Relaxed structures: P63/mmc VP(10-10) on Fm-3m CaO(100)

5 cells of VP(10-10) on 8 of CaO(100), with [1-21-3] along [011]; the film is strained by −2.1% and −3.4% in the plane and +2.5% along its normal. The learned potential PET-MAD placed the film on the substrate, for up to three pairs of terminations. DFT then relaxed up to 6 Å on each side of the interface, with the rest of the substrate held and the rest of the film rigid, and the same atoms of each slab alone.

The interface (64 Ca, 64 O, 50 P and 50 V atoms), relaxed in r2SCAN+rVV10:
228
Lattice="6.7783 0 0 0 13.5567 0 0 0 46.08" pbc="T T F"
Ca 1.696 1.692 6.725
Ca 5.085 1.692 6.725
Ca 1.696 5.081 6.725
Ca 5.085 5.081 6.725
Ca 1.696 8.47 6.725
Ca 5.085 8.47 6.725
Ca 1.696 11.859 6.725
Ca 5.085 11.859 6.725
O -0.001 3.386 6.756
O 3.389 3.386 6.756
O -0.001 6.775 6.756
O 3.389 6.775 6.756
O -0.001 10.165 6.756
O 3.389 10.165 6.756
O -0.001 13.554 6.756
O 3.389 13.554 6.756
Ca 0.001 -0.001 9.091
Ca 3.39 -0.001 9.091
O 1.694 1.694 9.101
O 5.083 1.694 9.101
Ca 0.001 3.388 9.091
Ca 3.39 3.388 9.091
O 1.694 5.084 9.101
O 5.083 5.084 9.101
Ca 0.001 6.777 9.091
Ca 3.39 6.777 9.091
O 1.694 8.473 9.101
O 5.083 8.473 9.101
Ca 0.001 10.166 9.091
Ca 3.39 10.166 9.091
O 1.694 11.862 9.101
O 5.083 11.862 9.101
O 0 0 11.483
O 3.389 0 11.483
Ca 1.695 1.695 11.483
Ca 5.084 1.695 11.483
O 0 3.389 11.483
O 3.389 3.389 11.483
Ca 1.695 5.084 11.483
Ca 5.084 5.084 11.483
O 0 6.778 11.483
O 3.389 6.778 11.483
Ca 1.695 8.473 11.483
Ca 5.084 8.473 11.483
O 0 10.167 11.483
O 3.389 10.167 11.483
Ca 1.695 11.862 11.483
Ca 5.084 11.862 11.483
Ca 0 0 13.879
Ca 3.389 0 13.879
O 1.695 1.695 13.879
O 5.084 1.695 13.879
Ca 0 3.389 13.879
Ca 3.389 3.389 13.879
O 1.695 5.084 13.879
O 5.084 5.084 13.879
Ca 0 6.778 13.879
Ca 3.389 6.778 13.879
O 1.695 8.473 13.879
O 5.084 8.473 13.879
Ca 0 10.167 13.879
Ca 3.389 10.167 13.879
O 1.695 11.862 13.879
O 5.084 11.862 13.879
O 0 0 16.276
O 3.389 0 16.276
Ca 1.695 1.695 16.276
Ca 5.084 1.695 16.276
O 0 3.389 16.276
O 3.389 3.389 16.276
Ca 1.695 5.084 16.276
Ca 5.084 5.084 16.276
O 0 6.778 16.276
O 3.389 6.778 16.276
Ca 1.695 8.473 16.276
Ca 5.084 8.473 16.276
O 0 10.167 16.276
O 3.389 10.167 16.276
Ca 1.695 11.862 16.276
Ca 5.084 11.862 16.276
Ca 0 0 18.672
Ca 3.389 0 18.672
O 1.695 1.695 18.672
O 5.084 1.695 18.672
Ca 0 3.389 18.672
Ca 3.389 3.389 18.672
O 1.695 5.084 18.672
O 5.084 5.084 18.672
Ca 0 6.778 18.672
Ca 3.389 6.778 18.672
O 1.695 8.473 18.672
O 5.084 8.473 18.672
Ca 0 10.167 18.672
Ca 3.389 10.167 18.672
O 1.695 11.862 18.672
O 5.084 11.862 18.672
O 3.391 0.005 21.06
O 6.775 0.007 21.074
Ca 1.692 1.7 21.066
Ca 5.085 1.701 21.058
O 0 3.391 21.07
O 3.391 3.386 21.074
Ca 1.699 5.086 21.063
Ca 5.08 5.082 21.064
O 0 6.776 21.07
O 3.389 6.781 21.073
Ca 1.694 8.467 21.056
Ca 5.087 8.468 21.065
O 0.004 10.162 21.073
O 3.389 10.165 21.058
Ca 1.689 11.861 21.056
Ca 5.09 11.863 21.056
O 1.694 1.707 23.402
O 5.087 1.701 23.399
Ca 0.014 3.4 23.445
O 1.712 5.09 23.385
O 5.067 5.078 23.385
Ca 6.766 6.769 23.445
O 1.694 8.468 23.39
O 5.086 8.462 23.399
Ca 3.418 10.171 23.411
O 5.098 11.844 23.368
O 1.681 11.882 23.369
Ca 3.361 13.552 23.413
Ca 3.386 3.392 23.462
Ca 3.392 6.778 23.46
Ca 0.009 10.169 23.453
Ca 6.773 13.554 23.455
P 5.408 2.3 26.208
P 1.377 7.792 26.215
P 0.004 5.048 26.278
P 2.692 10.459 26.307
P 4.093 13.187 26.306
V 3.445 1.64 27.34
V 0.607 3.028 27.298
V 4.791 4.322 27.313
V 1.995 5.768 27.315
V 6.178 7.064 27.303
V 3.341 8.45 27.344
V 4.7 11.161 27.35
V 2.086 12.488 27.347
V 6.062 0.34 27.369
V 0.723 9.754 27.373
P 2.702 3.695 28.143
P 4.084 6.395 28.144
P 1.364 0.991 28.156
P 5.421 9.102 28.158
P 0.004 11.826 28.164
P 4.745 0.985 29.112
P 6.103 3.688 29.085
P 0.684 6.403 29.087
P 2.041 9.108 29.114
P 3.393 11.825 29.103
V 2.701 0.309 30.035
V 0.014 1.654 30.033
V 4.057 3.025 30.024
V 1.369 4.366 30.029
V 5.418 5.725 30.03
V 2.729 7.067 30.025
V 6.772 8.438 30.034
V 4.084 9.784 30.037
V 1.348 11.151 30.039
V 5.437 12.499 30.039
P 2.036 2.339 30.989
P 3.393 5.046 30.989
P 4.75 7.753 30.99
P 6.105 10.468 30.994
P 0.682 13.182 30.994
P 5.426 2.335 31.865
P 0.004 5.046 31.865
P 1.359 7.757 31.865
P 2.715 10.469 31.865
P 4.071 13.18 31.865
V 6.105 0.302 32.82
V 3.393 1.657 32.821
V 0.682 3.013 32.82
V 4.748 4.368 32.821
V 2.038 5.724 32.82
V 6.104 7.08 32.821
V 3.393 8.436 32.82
V 0.681 9.791 32.821
V 4.749 11.147 32.82
V 2.037 12.502 32.821
P 1.359 0.98 33.776
P 2.715 3.691 33.776
P 4.071 6.402 33.776
P 5.426 9.114 33.776
P 0.004 11.825 33.776
P 4.749 0.979 34.63
P 6.105 3.69 34.63
P 0.682 6.402 34.63
P 2.038 9.113 34.63
P 3.393 11.824 34.63
V 2.731 0.292 35.582
V 6.766 1.664 35.581
V 4.086 3.004 35.582
V 1.343 4.375 35.581
V 5.442 5.715 35.582
V 2.699 7.087 35.581
V 0.019 8.426 35.582
V 4.055 9.798 35.581
V 1.375 11.138 35.582
V 5.41 12.509 35.581
P 2.039 2.334 36.473
P 3.395 5.046 36.473
P 4.75 7.757 36.473
P 6.106 10.469 36.473
P 0.683 13.18 36.473
P 5.428 2.333 37.48
P 0.005 5.045 37.48
P 1.361 7.756 37.48
P 2.716 10.467 37.48
P 4.072 13.179 37.48
V 6.183 0.259 38.246
V 3.316 1.694 38.247
V 0.76 2.97 38.246
V 4.671 4.405 38.247
V 2.116 5.681 38.246
V 6.027 7.117 38.247
V 3.472 8.393 38.246
V 0.604 9.828 38.247
V 4.827 11.104 38.246
V 1.96 12.54 38.247
P 1.362 0.98 39.381
P 2.717 3.691 39.381
P 4.073 6.402 39.381
P 5.429 9.113 39.381
P 0.006 11.825 39.381

The strained slab of P63/mmc VP(10-10) alone (50 P and 50 V atoms), relaxed in r2SCAN+rVV10:
100
Lattice="6.7783 0 0 0 13.5567 0 0 0 26.88" pbc="T T F"
P 5.426 2.337 6.875
P 0.003 5.048 6.875
P 1.359 7.76 6.875
P 2.715 10.471 6.875
P 4.07 13.182 6.875
V 6.05 0.33 7.957
V 3.446 1.633 7.957
V 0.628 3.041 7.957
V 4.801 4.344 7.957
V 1.983 5.752 7.957
V 6.157 7.055 7.957
V 3.339 8.464 7.957
V 0.734 9.767 7.957
V 4.695 11.175 7.957
V 2.09 12.478 7.957
P 1.359 0.981 8.775
P 2.715 3.693 8.775
P 4.07 6.404 8.775
P 5.426 9.115 8.775
P 0.003 11.827 8.775
P 4.748 0.981 9.721
P 6.104 3.693 9.721
P 0.681 6.404 9.721
P 2.037 9.115 9.721
P 3.392 11.827 9.721
V 2.703 0.309 10.653
V 0.015 1.654 10.653
V 4.059 3.021 10.653
V 1.371 4.365 10.653
V 5.414 5.732 10.653
V 2.726 7.076 10.653
V 6.77 8.443 10.653
V 4.082 9.788 10.653
V 1.347 11.155 10.653
V 5.438 12.499 10.653
P 2.037 2.337 11.611
P 3.393 5.048 11.611
P 4.748 7.76 11.611
P 6.104 10.471 11.611
P 0.681 13.182 11.611
P 5.426 2.337 12.485
P 0.003 5.048 12.485
P 1.359 7.76 12.485
P 2.714 10.471 12.485
P 4.07 13.182 12.485
V 6.104 0.304 13.44
V 3.392 1.659 13.441
V 0.681 3.016 13.44
V 4.748 4.371 13.441
V 2.037 5.727 13.44
V 6.104 7.082 13.441
V 3.393 8.438 13.44
V 0.681 9.793 13.441
V 4.748 11.15 13.44
V 2.037 12.505 13.441
P 1.359 0.982 14.396
P 2.715 3.693 14.396
P 4.07 6.405 14.396
P 5.426 9.116 14.396
P 0.003 11.827 14.396
P 4.749 0.981 15.25
P 6.104 3.693 15.25
P 0.682 6.404 15.25
P 2.037 9.115 15.25
P 3.393 11.827 15.25
V 2.73 0.295 16.202
V 6.766 1.667 16.2
V 4.086 3.006 16.202
V 1.343 4.378 16.2
V 5.441 5.718 16.202
V 2.699 7.089 16.2
V 0.019 8.429 16.202
V 4.054 9.801 16.2
V 1.374 11.14 16.202
V 5.41 12.512 16.2
P 2.038 2.337 17.093
P 3.394 5.048 17.093
P 4.75 7.76 17.093
P 6.106 10.471 17.093
P 0.683 13.182 17.093
P 5.427 2.336 18.1
P 0.004 5.047 18.1
P 1.36 7.758 18.1
P 2.716 10.47 18.1
P 4.072 13.181 18.1
V 6.183 0.261 18.866
V 3.315 1.696 18.867
V 0.76 2.972 18.866
V 4.671 4.408 18.867
V 2.115 5.684 18.866
V 6.026 7.119 18.867
V 3.471 8.395 18.866
V 0.604 9.831 18.867
V 4.827 11.106 18.866
V 1.959 12.542 18.867
P 1.361 0.982 20.001
P 2.717 3.693 20.001
P 4.072 6.405 20.001
P 5.428 9.116 20.001
P 0.005 11.827 20.001
